Relaxed structures from a DFT study of IrH(PF3)3 adsorbed on Si-terminated IrSi(011) (axes b < a < c)

They can include metastable forms and reference structures, such as a clean host or a free molecule. Learned potentials proposed many of the starting structures, and made any amorphous part.

A slab (F9HIr49P3Si48), relaxed in rev-vdW-DF2 with the first 48 atoms held:
110
Lattice="13.176 0 0 -5.5698 11.9409 0 0 0 25" pbc="T T F"
Si 6.923 2.416 6
Si -0.296 2.818 6
Si 2.237 5.401 6
Si 8.194 5.803 6
Si -2.449 8.386 6
Si 3.507 8.788 6
Si 6.04 11.371 6
Si -1.179 11.774 6
Ir 0.398 0.6 6.788
Ir 4.62 2.107 6.788
Ir 8.888 3.585 6.788
Ir -0.066 5.092 6.788
Ir 4.201 6.571 6.788
Ir 8.423 8.078 6.788
Ir -0.485 9.556 6.788
Ir 3.737 11.063 6.788
Ir 6.696 0.194 7.05
Ir 10.963 1.672 7.05
Ir 2.009 3.179 7.05
Ir 6.277 4.657 7.05
Ir -2.677 6.164 7.05
Ir 1.59 7.643 7.05
Ir 5.812 9.15 7.05
Ir -3.096 10.628 7.05
Si 2.703 0.961 7.837
Si 8.66 1.364 7.837
Si 11.193 3.947 7.837
Si 3.973 4.349 7.837
Si 6.506 6.932 7.837
Si -0.713 7.334 7.837
Si 1.82 9.917 7.837
Si 7.777 10.319 7.837
Si 12.434 0.724 8.916
Si 5.215 1.126 8.916
Si 7.747 3.709 8.916
Si 0.528 4.111 8.916
Si 3.061 6.694 8.916
Si 9.018 7.096 8.916
Si -1.625 9.68 8.916
Si 4.331 10.082 8.916
Ir 10.131 0.415 9.704
Ir 1.222 1.894 9.704
Ir 5.444 3.401 9.704
Ir 9.712 4.879 9.704
Ir 0.758 6.386 9.704
Ir 5.025 7.864 9.704
Ir -3.929 9.371 9.704
Ir 0.339 10.849 9.704
Ir 7.526 1.504 9.908
Ir -1.375 2.977 9.909
Ir 2.838 4.489 9.911
Ir 7.116 5.963 9.911
Ir -1.858 7.459 9.917
Ir 2.418 8.943 9.902
Ir 6.644 10.461 9.912
Ir -2.259 11.933 9.912
Si 3.516 2.273 10.742
Si 9.505 2.654 10.737
Si 4.82 5.638 10.741
Si 7.323 8.241 10.743
Si 2.636 11.219 10.732
Si -1.172 5.266 10.761
Si 0.101 8.629 10.789
Si -4.545 11.608 10.75
Si 0.128 2.159 11.877
Si 6.151 2.515 11.874
Si 8.627 5.171 11.882
Si 1.458 5.51 11.881
Si 3.92 8.124 11.868
Si -3.182 8.485 11.865
Si -0.77 11.073 11.893
Si 5.268 11.471 11.878
Ir 6.861 0.291 12.559
Ir 10.993 1.864 12.589
Ir 2.179 3.293 12.589
Ir 6.314 4.859 12.588
Ir 1.613 7.841 12.576
Ir 5.971 9.256 12.583
Ir -3.068 10.837 12.615
Ir -2.51 6.285 12.709
Ir 4.22 1.36 12.799
Ir 8.387 2.902 12.803
Ir -0.456 4.35 12.792
Ir 3.698 5.884 12.804
Ir 8.02 7.35 12.815
Ir 3.331 10.313 12.804
Ir 7.498 11.866 12.809
Ir -0.979 8.876 12.976
Si 9.108 0.66 13.409
Si 1.88 1.083 13.422
Si 4.434 3.644 13.406
Si 10.378 4.044 13.362
Si 5.674 7.047 13.411
Si 8.219 9.635 13.364
Si 1.028 10.028 13.427
Si -0.174 6.609 13.58
H -2.01 8.713 14.485
Ir -1.71 7.204 15.384
F 8.196 6.63 16.017
F -0.084 4.398 16.19
F 8.694 8.973 16.225
F 10.725 4.109 16.339
P 9.428 7.572 16.307
P -1.373 5.262 16.427
F 1.13 8.472 16.496
P -0.431 8.447 16.693
F -0.681 9.999 16.724
F 9.402 7.433 17.883
F -1.291 5.339 17.996
F -0.449 8.18 18.244

A slab (F9HIr49P3Si48), relaxed in rev-vdW-DF2 with the first 48 atoms held:
110
Lattice="13.176 0 0 -5.5698 11.9409 0 0 0 25" pbc="T T F"
Si 6.923 2.416 6
Si -0.296 2.818 6
Si 2.237 5.401 6
Si 8.194 5.803 6
Si -2.449 8.386 6
Si 3.507 8.788 6
Si 6.04 11.371 6
Si -1.179 11.774 6
Ir 0.398 0.6 6.788
Ir 4.62 2.107 6.788
Ir 8.888 3.585 6.788
Ir -0.066 5.092 6.788
Ir 4.201 6.571 6.788
Ir 8.423 8.078 6.788
Ir -0.485 9.556 6.788
Ir 3.737 11.063 6.788
Ir 6.696 0.194 7.05
Ir 10.963 1.672 7.05
Ir 2.009 3.179 7.05
Ir 6.277 4.657 7.05
Ir -2.677 6.164 7.05
Ir 1.59 7.643 7.05
Ir 5.812 9.15 7.05
Ir -3.096 10.628 7.05
Si 2.703 0.961 7.837
Si 8.66 1.364 7.837
Si 11.193 3.947 7.837
Si 3.973 4.349 7.837
Si 6.506 6.932 7.837
Si -0.713 7.334 7.837
Si 1.82 9.917 7.837
Si 7.777 10.319 7.837
Si 12.434 0.724 8.916
Si 5.215 1.126 8.916
Si 7.747 3.709 8.916
Si 0.528 4.111 8.916
Si 3.061 6.694 8.916
Si 9.018 7.096 8.916
Si -1.625 9.68 8.916
Si 4.331 10.082 8.916
Ir 10.131 0.415 9.704
Ir 1.222 1.894 9.704
Ir 5.444 3.401 9.704
Ir 9.712 4.879 9.704
Ir 0.758 6.386 9.704
Ir 5.025 7.864 9.704
Ir -3.929 9.371 9.704
Ir 0.339 10.849 9.704
Ir 7.525 1.505 9.912
Ir -1.375 2.979 9.912
Ir 2.843 4.494 9.92
Ir 7.114 5.965 9.909
Ir -1.85 7.474 9.911
Ir 2.431 8.951 9.915
Ir -2.256 11.932 9.913
Ir 6.642 10.458 9.965
Si 9.507 2.655 10.745
Si 4.824 5.635 10.748
Si 7.348 8.239 10.717
Si 0.131 8.624 10.741
Si 2.624 11.233 10.744
Si -4.524 11.6 10.734
Si 3.512 2.277 10.751
Si -1.174 5.26 10.752
Si 0.124 2.169 11.885
Si 6.14 2.5 11.88
Si 8.614 5.146 11.882
Si 1.457 5.491 11.884
Si 3.931 8.118 11.887
Si -3.245 8.478 11.888
Si -0.771 11.106 11.884
Si 5.243 11.489 11.866
Ir 6.849 0.297 12.598
Ir 10.991 1.868 12.595
Ir 2.176 3.291 12.612
Ir 6.303 4.834 12.577
Ir -2.51 6.271 12.601
Ir 1.617 7.828 12.581
Ir 5.927 9.3 12.634
Ir -3.07 10.808 12.614
Ir 4.203 1.351 12.809
Ir 8.383 2.896 12.803
Ir -0.477 4.345 12.819
Ir 3.7 5.878 12.813
Ir 7.971 7.322 12.781
Ir -0.994 8.859 12.805
Ir 3.302 10.324 12.814
Ir 7.5 11.845 12.754
Si 9.101 0.665 13.422
Si 1.86 1.067 13.41
Si 4.43 3.63 13.42
Si 10.36 4.058 13.418
Si -0.259 6.629 13.424
Si 0.977 10.02 13.415
Si 5.688 6.979 13.478
Si 8.234 9.61 13.471
H 5.519 9.553 14.301
Ir 6.711 8.456 15.305
F 8.286 5.556 15.904
F -3.377 7.43 16.01
F 3.472 8.062 15.969
F 6.644 11.701 16
P 8.271 7.104 16.16
P 4.931 7.699 16.421
P 7.208 10.31 16.465
F 4.756 6.156 16.667
F -4.474 10.722 16.736
F 8.234 7.04 17.739
F 4.816 8.159 17.921
F 6.707 10.354 17.955

A slab (F9HIr49P3Si48), relaxed in rev-vdW-DF2 with the first 48 atoms held:
110
Lattice="13.176 0 0 -5.5698 11.9409 0 0 0 25" pbc="T T F"
Si 6.923 2.416 6
Si -0.296 2.818 6
Si 2.237 5.401 6
Si 8.194 5.803 6
Si -2.449 8.386 6
Si 3.507 8.788 6
Si 6.04 11.371 6
Si -1.179 11.774 6
Ir 0.398 0.6 6.788
Ir 4.62 2.107 6.788
Ir 8.888 3.585 6.788
Ir -0.066 5.092 6.788
Ir 4.201 6.571 6.788
Ir 8.423 8.078 6.788
Ir -0.485 9.556 6.788
Ir 3.737 11.063 6.788
Ir 6.696 0.194 7.05
Ir 10.963 1.672 7.05
Ir 2.009 3.179 7.05
Ir 6.277 4.657 7.05
Ir -2.677 6.164 7.05
Ir 1.59 7.643 7.05
Ir 5.812 9.15 7.05
Ir -3.096 10.628 7.05
Si 2.703 0.961 7.837
Si 8.66 1.364 7.837
Si 11.193 3.947 7.837
Si 3.973 4.349 7.837
Si 6.506 6.932 7.837
Si -0.713 7.334 7.837
Si 1.82 9.917 7.837
Si 7.777 10.319 7.837
Si 12.434 0.724 8.916
Si 5.215 1.126 8.916
Si 7.747 3.709 8.916
Si 0.528 4.111 8.916
Si 3.061 6.694 8.916
Si 9.018 7.096 8.916
Si -1.625 9.68 8.916
Si 4.331 10.082 8.916
Ir 10.131 0.415 9.704
Ir 1.222 1.894 9.704
Ir 5.444 3.401 9.704
Ir 9.712 4.879 9.704
Ir 0.758 6.386 9.704
Ir 5.025 7.864 9.704
Ir -3.929 9.371 9.704
Ir 0.339 10.849 9.704
Ir 7.523 1.5 9.912
Ir -1.374 2.976 9.908
Ir 2.836 4.486 9.909
Ir 7.114 5.965 9.902
Ir -1.846 7.477 9.938
Ir 2.43 8.95 9.914
Ir 6.643 10.452 9.915
Ir -2.257 11.936 9.911
Si 9.519 2.648 10.732
Si -1.174 5.259 10.74
Si 4.81 5.647 10.73
Si 0.148 8.626 10.743
Si -4.558 11.612 10.74
Si 3.51 2.272 10.752
Si 7.33 8.221 10.79
Si 2.633 11.23 10.758
Si 0.117 2.159 11.883
Si 6.139 2.496 11.874
Si 8.63 5.135 11.861
Si 1.468 5.498 11.88
Si 3.936 8.137 11.886
Si -3.223 8.488 11.877
Si -0.75 11.124 11.883
Si 5.272 11.473 11.888
Ir 6.304 4.852 12.532
Ir 6.868 0.3 12.618
Ir 10.979 1.884 12.597
Ir 2.176 3.294 12.598
Ir -2.522 6.291 12.614
Ir 1.631 7.838 12.601
Ir 6.003 9.253 12.612
Ir -3.067 10.829 12.578
Ir 8.368 2.891 12.745
Ir 4.211 1.364 12.824
Ir -0.497 4.334 12.776
Ir 3.708 5.885 12.811
Ir -0.976 8.877 12.792
Ir 3.342 10.319 12.818
Ir 7.504 11.865 12.812
Ir 8.044 7.322 12.937
Si 9.119 0.672 13.426
Si 1.875 1.082 13.415
Si 4.431 3.652 13.414
Si -0.257 6.625 13.363
Si 5.686 7.038 13.415
Si 8.233 9.643 13.422
Si 0.998 10.029 13.421
Si 10.307 4.066 13.559
H 8.558 6.162 14.545
Ir 9.96 5.688 15.375
F -2.463 8.955 15.853
F -0.618 3.66 16.06
F 7.107 4.259 16.119
P -1.304 5.037 16.382
F -0.018 5.955 16.402
P -3.278 7.712 16.381
P 8.603 4.429 16.563
F 8.507 8.425 16.593
F 8.958 2.91 16.789
F -1.431 4.842 17.942
F -2.772 7.76 17.876
F 8.34 4.811 18.071

A slab (F9HIr49P3Si48), relaxed in rev-vdW-DF2 with the first 48 atoms held:
110
Lattice="13.176 0 0 -5.5698 11.9409 0 0 0 25" pbc="T T F"
Si 6.923 2.416 6
Si -0.296 2.818 6
Si 2.237 5.401 6
Si 8.194 5.803 6
Si -2.449 8.386 6
Si 3.507 8.788 6
Si 6.04 11.371 6
Si -1.179 11.774 6
Ir 0.398 0.6 6.788
Ir 4.62 2.107 6.788
Ir 8.888 3.585 6.788
Ir -0.066 5.092 6.788
Ir 4.201 6.571 6.788
Ir 8.423 8.078 6.788
Ir -0.485 9.556 6.788
Ir 3.737 11.063 6.788
Ir 6.696 0.194 7.05
Ir 10.963 1.672 7.05
Ir 2.009 3.179 7.05
Ir 6.277 4.657 7.05
Ir -2.677 6.164 7.05
Ir 1.59 7.643 7.05
Ir 5.812 9.15 7.05
Ir -3.096 10.628 7.05
Si 2.703 0.961 7.837
Si 8.66 1.364 7.837
Si 11.193 3.947 7.837
Si 3.973 4.349 7.837
Si 6.506 6.932 7.837
Si -0.713 7.334 7.837
Si 1.82 9.917 7.837
Si 7.777 10.319 7.837
Si 12.434 0.724 8.916
Si 5.215 1.126 8.916
Si 7.747 3.709 8.916
Si 0.528 4.111 8.916
Si 3.061 6.694 8.916
Si 9.018 7.096 8.916
Si -1.625 9.68 8.916
Si 4.331 10.082 8.916
Ir 10.131 0.415 9.704
Ir 1.222 1.894 9.704
Ir 5.444 3.401 9.704
Ir 9.712 4.879 9.704
Ir 0.758 6.386 9.704
Ir 5.025 7.864 9.704
Ir -3.929 9.371 9.704
Ir 0.339 10.849 9.704
Ir 7.527 1.505 9.912
Ir -1.376 2.977 9.912
Ir 2.838 4.488 9.907
Ir 7.114 5.963 9.909
Ir -1.849 7.474 9.91
Ir 2.43 8.948 9.911
Ir 6.63 10.443 9.917
Ir -2.268 11.927 9.902
Si 3.519 2.262 10.731
Si 9.513 2.652 10.749
Si -1.171 5.258 10.74
Si 4.817 5.64 10.733
Si 0.134 8.622 10.74
Si 2.636 11.226 10.744
Si 7.315 8.252 10.763
Si -4.582 11.611 10.783
Si 0.109 2.113 11.891
Si 6.148 2.511 11.878
Si 8.614 5.142 11.876
Si 1.461 5.497 11.873
Si 3.941 8.158 11.883
Si -3.231 8.493 11.88
Si -0.767 11.106 11.868
Si 5.304 11.466 11.87
Ir 6.851 0.297 12.584
Ir 10.987 1.879 12.611
Ir 2.17 3.272 12.556
Ir 6.303 4.846 12.585
Ir -2.51 6.275 12.587
Ir 1.626 7.839 12.585
Ir -3.072 10.822 12.579
Ir 5.979 9.271 12.722
Ir 4.212 1.355 12.805
Ir 8.377 2.909 12.807
Ir -0.47 4.341 12.797
Ir 3.697 5.883 12.798
Ir 8.032 7.334 12.793
Ir -0.99 8.864 12.803
Ir 3.33 10.333 12.819
Ir 7.507 11.852 12.955
Si 9.099 0.678 13.364
Si 1.905 1.066 13.417
Si 4.417 3.643 13.407
Si 10.366 4.066 13.42
Si -0.254 6.625 13.405
Si 5.687 7.026 13.357
Si 0.986 10.027 13.412
Si 8.317 9.592 13.582
H 6.583 11.71 14.558
Ir 6.806 10.174 15.408
F 3.527 9.678 16.048
F 8.271 7.251 16.136
F 9.645 0.072 16.219
P 4.777 10.598 16.329
F 5.893 7.113 16.361
P 7.046 8.194 16.413
F 1.045 0.756 16.456
P -4.977 11.221 16.765
F -3.557 10.595 17.03
F 4.743 10.485 17.905
F 7.185 8.26 17.981
F 7.774 11.433 18.266
